Relaxed structures: Im-3m Mo(100) on Fm-3m LaSe(100)

2 cells of Mo(100) on 1 of LaSe(100), with [011] along [011]; the film is strained by −3.4% and −3.4% in the plane and +2.1% along its normal. The learned potential PET-MAD placed the film on the substrate, for up to three pairs of terminations. DFT then relaxed up to 6 Å on each side of the interface, with the rest of the substrate held and the rest of the film rigid, and the same atoms of each slab alone.

The interface (La4Mo16Se4), relaxed in r2SCAN+rVV10:
24
Lattice="4.3016 0 0 0 4.3016 0 0 0 35.84" pbc="T T F"
Se 4.301 0.008 6.651
La 2.149 2.159 6.944
La 4.301 0.003 9.801
Se 2.15 2.154 9.845
Se 0.001 0.001 12.796
La 2.152 2.152 12.836
La 0.004 4.3 15.81
Se 2.155 2.15 16.284
Mo 0.004 2.148 18.106
Mo 2.155 4.3 18.106
Mo 0.004 4.3 19.598
Mo 2.155 2.149 19.655
Mo 0.004 2.149 21.285
Mo 2.155 4.3 21.285
Mo 2.155 2.149 22.822
Mo 0.004 4.3 22.825
Mo 0.004 2.149 24.482
Mo 2.155 4.3 24.482
Mo 2.155 2.149 26.067
Mo 0.004 4.3 26.067
Mo 0.008 2.148 27.752
Mo 2.158 4.299 27.752
Mo 2.166 2.149 29.197
Mo 0.015 4.3 29.197

The strained slab of Im-3m Mo(100) alone (Mo16), relaxed in r2SCAN+rVV10:
16
Lattice="4.3016 0 0 0 4.3016 0 0 0 25.6" pbc="T T F"
Mo 2.16 0.152 7.306
Mo 0.01 1.99 7.306
Mo 2.16 2.15 8.761
Mo 0.009 4.293 8.761
Mo 0.008 2.15 10.427
Mo 2.159 4.293 10.427
Mo 2.16 2.15 11.987
Mo 0.009 4.293 11.988
Mo 0.009 2.146 13.621
Mo 2.16 4.297 13.621
Mo 2.16 2.146 15.206
Mo 0.009 4.297 15.206
Mo 0.012 2.145 16.891
Mo 2.163 4.296 16.891
Mo 2.17 2.146 18.336
Mo 0.019 4.297 18.336
